Relaxed structures from a DFT study of Mg on Mo's site in free-standing monolayer 2H-MoS2

They can include metastable forms and reference structures, such as a clean host or a free molecule. Learned potentials proposed many of the starting structures, and made any amorphous part.

A slab (MgMo35S72, charge -2), relaxed in rev-vdW-DF2:
108
Lattice="19.0201 0 0 -9.5101 16.4719 0 0 0 19" pbc="T T F"
S 3.151 1.82 7.948
S 6.34 1.829 7.934
S 9.511 1.829 7.936
S 12.681 1.829 7.936
S -0.001 1.969 7.926
S -1.596 4.636 7.929
S 1.595 4.635 7.928
S 4.754 4.576 7.934
S 7.925 4.575 7.936
S 11.096 4.575 7.937
S 14.266 4.575 7.936
S -3.17 7.338 7.93
S 0 7.35 7.928
S 3.17 7.338 7.929
S 6.339 7.322 7.935
S 9.511 7.321 7.936
S 12.682 7.321 7.936
S -4.74 10.058 7.93
S -1.579 10.07 7.93
S 1.579 10.07 7.93
S 4.74 10.058 7.929
S 7.924 10.067 7.934
S 11.096 10.067 7.935
S -6.294 12.773 7.928
S -3.145 12.797 7.927
S 0 12.805 7.93
S 3.145 12.797 7.928
S 6.293 12.772 7.928
S 9.51 12.834 7.949
S -7.804 15.487 7.924
S -4.698 15.536 7.928
S -1.57 15.548 7.929
S 1.57 15.548 7.93
S 4.697 15.536 7.929
S 7.804 15.488 7.927
S 15.87 1.819 7.951
Mo 4.752 2.744 9.499
Mo 7.925 2.744 9.501
Mo 11.095 2.744 9.503
Mo 14.269 2.743 9.502
Mo -1.584 2.827 9.5
Mo 1.586 2.826 9.498
Mo -3.178 5.523 9.502
Mo 0 5.539 9.501
Mo 3.178 5.522 9.5
Mo 6.339 5.492 9.501
Mo 9.51 5.491 9.502
Mo 12.681 5.492 9.503
Mo -4.75 8.239 9.502
Mo 4.75 8.239 9.501
Mo 7.924 8.237 9.501
Mo 11.096 8.237 9.502
Mo -1.584 8.251 9.502
Mo 1.584 8.251 9.502
Mo -6.317 10.959 9.501
Mo -3.157 10.975 9.502
Mo 0 10.981 9.503
Mo 3.156 10.975 9.502
Mo 6.317 10.959 9.501
Mo 9.51 10.985 9.5
Mo -7.855 13.686 9.498
Mo -4.714 13.703 9.5
Mo -1.573 13.718 9.502
Mo 1.572 13.718 9.502
Mo 4.713 13.702 9.501
Mo 7.855 13.686 9.499
Mo -6.27 16.433 9.498
Mo 6.269 16.43 9.5
Mg -9.505 16.469 9.496
Mo -3.139 16.463 9.5
Mo 0 16.466 9.502
Mo 3.138 16.462 9.502
S 3.15 1.819 11.049
S 9.51 12.835 11.049
S 6.338 1.829 11.066
S 9.51 1.829 11.068
S 12.682 1.829 11.068
S 15.872 1.818 11.05
S 0 1.967 11.07
S -1.595 4.634 11.073
S 1.596 4.633 11.071
S 4.753 4.575 11.066
S 7.924 4.575 11.067
S 11.096 4.575 11.068
S 14.267 4.575 11.068
S -3.17 7.338 11.075
S 0 7.348 11.076
S 3.17 7.337 11.073
S 6.339 7.322 11.067
S 9.51 7.322 11.068
S 12.681 7.322 11.069
S -4.741 10.059 11.074
S -1.58 10.07 11.075
S 1.58 10.069 11.075
S 4.741 10.058 11.074
S 7.925 10.068 11.067
S 11.095 10.069 11.067
S -6.295 12.774 11.071
S -3.147 12.798 11.076
S 0 12.805 11.075
S 3.146 12.797 11.076
S 6.295 12.773 11.072
S -7.805 15.488 11.071
S -4.701 15.537 11.071
S -1.572 15.549 11.074
S 1.57 15.548 11.075
S 4.699 15.536 11.073
S 7.807 15.488 11.07

A slab (MgMo80S162, charge -2), relaxed in r2SCAN+rVV10:
243
Lattice="28.5506 0 0 -14.2753 24.7256 0 0 0 19" pbc="T T F"
S 6.347 1.828 7.948
S 9.521 1.829 7.947
S 12.691 1.83 7.946
S 15.86 1.83 7.946
S 19.031 1.828 7.947
S 22.207 1.827 7.948
S -0.003 1.972 7.939
S 1.597 4.647 7.942
S 4.757 4.583 7.948
S 7.93 4.578 7.947
S 11.103 4.578 7.946
S 14.276 4.578 7.946
S 17.449 4.578 7.946
S 20.622 4.577 7.947
S 23.796 4.58 7.948
S -1.595 4.654 7.94
S 6.344 7.331 7.946
S 9.516 7.326 7.946
S 12.689 7.326 7.946
S 15.862 7.326 7.946
S 19.035 7.326 7.946
S 22.208 7.33 7.947
S -3.177 7.36 7.943
S 0.001 7.373 7.941
S 3.178 7.36 7.943
S -4.76 10.088 7.944
S -1.587 10.098 7.943
S 1.588 10.098 7.944
S 4.76 10.088 7.944
S 7.93 10.076 7.946
S 11.103 10.073 7.946
S 14.276 10.073 7.946
S 17.448 10.073 7.946
S 20.621 10.075 7.946
S -6.341 12.823 7.944
S -3.17 12.83 7.943
S 0 12.834 7.943
S 3.17 12.83 7.943
S 6.341 12.823 7.944
S 9.515 12.82 7.946
S 12.689 12.821 7.946
S 15.862 12.821 7.946
S 19.036 12.82 7.946
S -7.919 15.56 7.944
S -4.75 15.566 7.943
S -1.583 15.57 7.943
S 1.583 15.57 7.943
S 4.749 15.565 7.943
S 7.919 15.559 7.944
S 11.099 15.566 7.947
S 14.275 15.569 7.947
S 17.452 15.566 7.947
S -9.492 18.296 7.943
S -6.325 18.303 7.943
S -3.162 18.309 7.943
S -0.001 18.312 7.943
S 3.161 18.309 7.943
S 6.322 18.302 7.942
S 9.491 18.294 7.943
S 12.685 18.316 7.948
S 15.866 18.315 7.948
S -11.051 21.02 7.943
S -7.893 21.041 7.941
S 7.891 21.038 7.941
S 11.049 21.018 7.943
S -4.738 21.051 7.943
S -1.58 21.056 7.943
S 1.579 21.056 7.943
S 4.736 21.05 7.943
S -12.572 23.742 7.941
S 12.566 23.742 7.94
S -9.454 23.786 7.943
S -6.315 23.798 7.943
S -3.16 23.804 7.944
S 0 23.806 7.944
S 3.159 23.803 7.944
S 6.313 23.797 7.943
S 9.447 23.78 7.941
S 3.156 1.821 7.961
S 25.405 1.816 7.968
S 14.276 21.083 7.962
Mg 0.001 -0.001 9.5
Mo 4.757 2.746 9.5
Mo 7.935 2.745 9.501
Mo 11.106 2.746 9.501
Mo 14.276 2.746 9.501
Mo 17.446 2.746 9.501
Mo 20.618 2.744 9.501
Mo 23.797 2.744 9.501
Mo -1.579 2.845 9.5
Mo 1.595 2.834 9.5
Mo -3.181 5.538 9.501
Mo 3.181 5.538 9.5
Mo 6.345 5.499 9.501
Mo 9.518 5.495 9.501
Mo 12.69 5.494 9.501
Mo 15.862 5.494 9.501
Mo 19.034 5.494 9.501
Mo 22.208 5.498 9.501
Mo 0.001 5.558 9.5
Mo 7.931 8.245 9.501
Mo 11.103 8.242 9.501
Mo 14.276 8.242 9.501
Mo 17.448 8.242 9.501
Mo 20.621 8.244 9.501
Mo -4.762 8.262 9.501
Mo -1.588 8.277 9.501
Mo 1.589 8.277 9.501
Mo 4.764 8.262 9.501
Mo -6.344 10.996 9.501
Mo -3.173 11.005 9.501
Mo 0 11.01 9.501
Mo 3.173 11.006 9.501
Mo 6.345 10.996 9.501
Mo 9.516 10.989 9.501
Mo 12.689 10.989 9.501
Mo 15.862 10.989 9.501
Mo 19.035 10.989 9.501
Mo -7.925 13.733 9.501
Mo -4.754 13.739 9.501
Mo -1.585 13.744 9.501
Mo 1.584 13.744 9.501
Mo 4.754 13.739 9.501
Mo 7.925 13.733 9.501
Mo 11.1 13.735 9.501
Mo 14.275 13.736 9.501
Mo 17.45 13.735 9.501
Mo -9.502 16.471 9.501
Mo -6.332 16.476 9.501
Mo -3.166 16.482 9.501
Mo 0 16.484 9.501
Mo 3.165 16.481 9.501
Mo 6.331 16.475 9.501
Mo 9.5 16.47 9.501
Mo 12.686 16.482 9.501
Mo 15.865 16.482 9.501
Mo -11.071 19.202 9.501
Mo -7.903 19.213 9.501
Mo -4.742 19.221 9.501
Mo -1.581 19.226 9.501
Mo 1.58 19.226 9.501
Mo 4.74 19.221 9.501
Mo 7.902 19.211 9.501
Mo 11.07 19.201 9.501
Mo 14.276 19.233 9.501
Mo -12.618 21.935 9.5
Mo -9.466 21.949 9.501
Mo 9.462 21.946 9.501
Mo 12.618 21.928 9.501
Mo -6.315 21.964 9.501
Mo -3.159 21.971 9.501
Mo -0.001 21.973 9.501
Mo 3.158 21.971 9.501
Mo 6.313 21.962 9.501
Mo -11.03 24.686 9.5
Mo -7.89 24.712 9.5
Mo -4.74 24.719 9.501
Mo -1.581 24.722 9.501
Mo 1.58 24.722 9.501
Mo 4.739 24.719 9.501
Mo 7.888 24.711 9.501
Mo 11.021 24.67 9.501
S 3.155 1.821 11.039
S 25.405 1.816 11.033
S 14.276 21.083 11.039
S 6.347 1.828 11.053
S 9.521 1.829 11.055
S 12.691 1.83 11.056
S 15.861 1.83 11.056
S 19.031 1.828 11.055
S 22.207 1.827 11.054
S -0.003 1.972 11.061
S 1.597 4.647 11.058
S 4.756 4.583 11.053
S 7.93 4.578 11.055
S 11.103 4.578 11.056
S 14.276 4.578 11.056
S 17.449 4.578 11.056
S 20.622 4.577 11.055
S 23.797 4.58 11.054
S -1.595 4.653 11.06
S 6.344 7.331 11.056
S 9.516 7.326 11.056
S 12.689 7.326 11.056
S 15.862 7.326 11.056
S 19.035 7.326 11.056
S 22.208 7.33 11.055
S -3.177 7.36 11.059
S 0.001 7.373 11.061
S 3.177 7.359 11.059
S -4.759 10.088 11.058
S -1.587 10.098 11.059
S 1.588 10.098 11.058
S 4.76 10.088 11.058
S 7.93 10.076 11.056
S 11.103 10.073 11.056
S 14.276 10.073 11.056
S 17.448 10.073 11.056
S 20.621 10.075 11.056
S -6.341 12.823 11.058
S -3.17 12.83 11.059
S 0 12.834 11.059
S 3.17 12.83 11.059
S 6.341 12.823 11.058
S 9.515 12.82 11.056
S 12.689 12.821 11.056
S 15.862 12.821 11.056
S 19.036 12.82 11.056
S -7.919 15.56 11.058
S -4.75 15.566 11.059
S -1.583 15.57 11.059
S 1.583 15.57 11.059
S 4.749 15.565 11.059
S 7.919 15.56 11.058
S 11.099 15.566 11.055
S 14.275 15.569 11.055
S 17.452 15.566 11.055
S -9.492 18.296 11.059
S -6.325 18.303 11.059
S -3.162 18.309 11.059
S -0.001 18.312 11.059
S 3.161 18.309 11.059
S 6.322 18.302 11.06
S 9.491 18.294 11.059
S 12.685 18.316 11.054
S 15.866 18.316 11.054
S -11.051 21.021 11.058
S -7.894 21.041 11.061
S 7.891 21.038 11.061
S 11.049 21.019 11.059
S -4.738 21.051 11.059
S -1.58 21.056 11.059
S 1.579 21.056 11.059
S 4.737 21.051 11.059
S -12.572 23.742 11.059
S 12.566 23.742 11.06
S -9.455 23.786 11.058
S -6.315 23.798 11.059
S -3.16 23.804 11.058
S 0 23.805 11.058
S 3.159 23.803 11.058
S 6.313 23.797 11.059
S 9.448 23.78 11.061
